Relaxed crystal structures

Ta2Sb4O11 (P-1), relaxed in r2SCAN:
{"group": "P-1", "cell": {"a": 6.699, "b": 7.557, "c": 10.097, "alpha": 79.79, "beta": 87.19, "gamma": 89.86}, "sites": [["Sb", "2i", 0.0663, 0.0563, 0.3059], ["Sb", "2i", 0.0405, 0.5465, 0.3209], ["Sb", "2i", 0.2219, 0.8768, 0.0449], ["Sb", "2i", 0.2935, 0.3872, 0.0009], ["Ta", "2i", 0.4336, 0.2017, 0.6898], ["Ta", "2i", 0.4442, 0.7046, 0.6834], ["O", "2i", 0.0276, 0.0643, 0.109], ["O", "2i", 0.0772, 0.6477, 0.1248], ["O", "2i", 0.1592, 0.2635, 0.6578], ["O", "2i", 0.1529, 0.6398, 0.7127], ["O", "2i", 0.2746, 0.2483, 0.2746], ["O", "2i", 0.2754, 0.8739, 0.2555], ["O", "2i", 0.365, 0.9485, 0.7212], ["O", "2i", 0.406, 0.2214, 0.8864], ["O", "2i", 0.4434, 0.6119, 0.8997], ["O", "2i", 0.5053, 0.4627, 0.6664], ["O", "2i", 0.4678, 0.7937, 0.496]]}

Nb2Sb4O11 (P-1), relaxed in r2SCAN:
{"group": "P-1", "cell": {"a": 6.708, "b": 7.644, "c": 10.056, "alpha": 80.01, "beta": 87.15, "gamma": 90.02}, "sites": [["Sb", "2i", 0.0714, 0.058, 0.3055], ["Sb", "2i", 0.0394, 0.5495, 0.3202], ["Sb", "2i", 0.2213, 0.877, 0.0447], ["Sb", "2i", 0.2954, 0.3876, 0.0013], ["Nb", "2i", 0.4274, 0.1862, 0.6917], ["Nb", "2i", 0.4465, 0.6904, 0.6798], ["O", "2i", 0.0284, 0.0639, 0.1085], ["O", "2i", 0.0772, 0.6503, 0.1238], ["O", "2i", 0.1602, 0.2644, 0.6562], ["O", "2i", 0.1544, 0.6344, 0.7125], ["O", "2i", 0.2763, 0.2485, 0.2739], ["O", "2i", 0.2751, 0.8766, 0.2549], ["O", "2i", 0.3612, 0.9481, 0.7222], ["O", "2i", 0.4076, 0.2253, 0.8841], ["O", "2i", 0.4422, 0.6108, 0.9004], ["O", "2i", 0.5084, 0.464, 0.6622], ["O", "2i", 0.4669, 0.7959, 0.495]]}

Ta2As4O11 (P-1), relaxed in r2SCAN:
{"group": "P-1", "cell": {"a": 6.925, "b": 7.383, "c": 9.909, "alpha": 80.33, "beta": 86.84, "gamma": 91.77}, "sites": [["As", "2i", 0.1105, 0.0393, 0.3003], ["As", "2i", -0.0107, 0.5478, 0.3163], ["As", "2i", 0.1888, 0.8536, 0.075], ["As", "2i", 0.3267, 0.3855, -0.003], ["Ta", "2i", 0.4345, 0.2136, 0.691], ["Ta", "2i", 0.4472, 0.7146, 0.6845], ["O", "2i", 0.0445, 0.0389, 0.1248], ["O", "2i", 0.042, 0.6503, 0.1354], ["O", "2i", 0.1756, 0.2799, 0.6528], ["O", "2i", 0.1742, 0.6248, 0.7158], ["O", "2i", 0.2789, 0.222, 0.2756], ["O", "2i", 0.2781, 0.8588, 0.253], ["O", "2i", 0.3744, 0.9523, 0.7296], ["O", "2i", 0.4062, 0.2321, 0.8936], ["O", "2i", 0.451, 0.6071, 0.9042], ["O", "2i", 0.5226, 0.4706, 0.6666], ["O", "2i", 0.4657, 0.7996, 0.494]]}

Bi4Nb2O11 (P-1), relaxed in r2SCAN:
{"group": "P-1", "cell": {"a": 6.627, "b": 7.694, "c": 9.901, "alpha": 79.12, "beta": 89.82, "gamma": 89.76}, "sites": [["Bi", "2i", 0.075, 0.0535, 0.3165], ["Bi", "2i", 0.1242, 0.5507, 0.3332], ["Bi", "2i", 0.2494, 0.8716, 0.0228], ["Bi", "2i", 0.2659, 0.3763, 0.0211], ["Nb", "2i", 0.4022, 0.1932, 0.6919], ["Nb", "2i", 0.4101, 0.6935, 0.6834], ["O", "2i", 0.0417, 0.0906, 0.1041], ["O", "2i", 0.1026, 0.6125, 0.1186], ["O", "2i", 0.1333, 0.2612, 0.6493], ["O", "2i", 0.1313, 0.6519, 0.6703], ["O", "2i", 0.2804, 0.2735, 0.2619], ["O", "2i", 0.282, 0.8523, 0.2639], ["O", "2i", 0.3429, 0.945, 0.7129], ["O", "2i", 0.3902, 0.1755, 0.8935], ["O", "2i", 0.4128, 0.6351, 0.9023], ["O", "2i", 0.4873, 0.4526, 0.6852], ["O", "2i", 0.4923, 0.7822, 0.5]]}
